Relaxed crystal structures

HoScO2Cl2 (Pmma), relaxed in r2SCAN+rVV10:
{"group": "Pmma", "cell": {"a": 5.189, "b": 5.198, "c": 7.252}, "sites": [["Ho", "2e", 0.25, 0, 0.1696], ["Sc", "2f", 0.25, 0.5, -0.1301], ["O", "4g", 0, 0.2544, 0], ["Cl", "2e", 0.25, 0, 0.651], ["Cl", "2f", 0.25, 0.5, 0.3472]]}

HoScO2Cl2 (P21/m), relaxed in r2SCAN+rVV10:
{"group": "P2_1/m", "cell": {"a": 5.205, "b": 5.194, "c": 7.236, "beta": 91.41}, "sites": [["Ho", "2e", 0.0029, 0.25, 0.17], ["Sc", "2e", 0.4887, 0.25, -0.1298], ["O", "4f", 0.2543, -0.0012, 0.0038], ["Cl", "2e", 0.0171, 0.25, 0.6501], ["Cl", "2e", 0.5079, 0.25, 0.3475]]}

HoOBr (P4/ncc), relaxed in r2SCAN+rVV10:
{"group": "P4/ncc", "origin": 2, "cell": {"a": 8.455, "c": 17.997}, "sites": [["Ho", "4c", 0.25, 0.25, 0.0619], ["Ho", "16g", 0.6495, 0.0506, 0.0627], ["O", "4b", 0.75, 0.25, 0], ["O", "16g", 0.4502, 0.15, -0.0008], ["Br", "4c", 0.25, 0.25, 0.844], ["Br", "16g", 0.6535, 0.0484, 0.8468]]}

Ho5O5BrCl4 (P4/ncc), relaxed in r2SCAN+rVV10:
{"group": "P4/ncc", "origin": 2, "cell": {"a": 8.356, "c": 16.874}, "sites": [["Ho", "4c", 0.25, 0.25, 0.0662], ["Ho", "16g", 0.6481, 0.0523, 0.0682], ["O", "4b", 0.75, 0.25, 0], ["O", "16g", 0.4502, 0.1502, -0.0023], ["Br", "4c", 0.25, 0.25, 0.8309], ["Cl", "16g", 0.659, 0.0466, 0.8465]]}

HoScO2Cl2 (P21/m), relaxed in r2SCAN+rVV10:
{"group": "P2_1/m", "cell": {"a": 7.332, "b": 3.675, "c": 7.235, "beta": 90.09}, "sites": [["Sc", "2e", 0.1261, 0.25, 0.1327], ["Ho", "2e", 0.6249, 0.25, 0.1682], ["O", "2e", 0.8794, 0.25, -0.0012], ["O", "2e", 0.3704, 0.25, 0.0012], ["Cl", "2e", 0.6292, 0.25, 0.6495], ["Cl", "2e", 0.1207, 0.25, 0.6542]]}

Ho4ScO5Br5 (P4/ncc), relaxed in r2SCAN+rVV10:
{"group": "P4/ncc", "origin": 2, "cell": {"a": 8.377, "c": 17.947}, "sites": [["Sc", "4c", 0.25, 0.25, 0.049], ["Ho", "16g", 0.6473, 0.0526, 0.0646], ["O", "4b", 0.75, 0.25, 0], ["O", "16g", 0.447, 0.1516, -0.0013], ["Br", "4c", 0.25, 0.25, 0.8423], ["Br", "16g", 0.653, 0.0468, 0.8473]]}

HoScO2Br2 (Pmma), relaxed in r2SCAN+rVV10:
{"group": "Pmma", "cell": {"a": 5.229, "b": 5.239, "c": 8.316}, "sites": [["Ho", "2e", 0.25, 0, 0.1436], ["Sc", "2f", 0.25, 0.5, 0.8864], ["O", "4g", 0, 0.2559, 0], ["Br", "2e", 0.25, 0, 0.6735], ["Br", "2f", 0.25, 0.5, 0.3289]]}

HoScO2Br2 (P4mm), relaxed in r2SCAN+rVV10:
{"group": "P4mm", "cell": {"a": 3.697, "c": 8.277}, "sites": [["Ho", "1a", 0, 0, 0.145], ["Sc", "1b", 0.5, 0.5, 0.8852], ["O", "2c", 0.5, 0, 0.0032], ["Br", "1b", 0.5, 0.5, 0.3399], ["Br", "1a", 0, 0, 0.683]]}

HoScO2Br2 (Amm2), relaxed in r2SCAN+rVV10:
{"group": "Amm2", "cell": {"a": 3.68, "b": 3.833, "c": 16.853}, "sites": [["Ho", "2a", 0, 0, 0], ["Sc", "2b", 0.5, 0, 0.3769], ["O", "2a", 0, 0, 0.4372], ["O", "2b", 0.5, 0, 0.9246], ["Br", "2a", 0, 0, 0.2577], ["Br", "2b", 0.5, 0, 0.5942]]}

HoOI (P4/nmm), relaxed in r2SCAN+rVV10:
{"group": "P4/nmm", "origin": 2, "cell": {"a": 3.887, "c": 9.173}, "sites": [["Ho", "2c", 0.25, 0.25, 0.1176], ["O", "2a", 0.75, 0.25, 0], ["I", "2c", 0.25, 0.25, 0.6772]]}

Ho5O5Br3Cl2 (C2/m), relaxed in r2SCAN+rVV10:
{"group": "C2/m", "cell": {"a": 6.526, "b": 18.834, "c": 9.951, "beta": 103.05}, "sites": [["Ho", "4i", 0.3839, 0, 0.145], ["Ho", "8j", 0.3824, 0.2005, 0.1454], ["Ho", "8j", 0.384, 0.3996, 0.1452], ["O", "4i", 0.3032, 0, 0.9125], ["O", "8j", 0.3041, 0.1998, 0.9138], ["O", "8j", 0.303, 0.4002, 0.9132], ["Br", "4i", 0.1181, 0, 0.3423], ["Cl", "8j", 0.1105, 0.2005, 0.3222], ["Br", "8j", 0.1186, 0.3983, 0.3432]]}
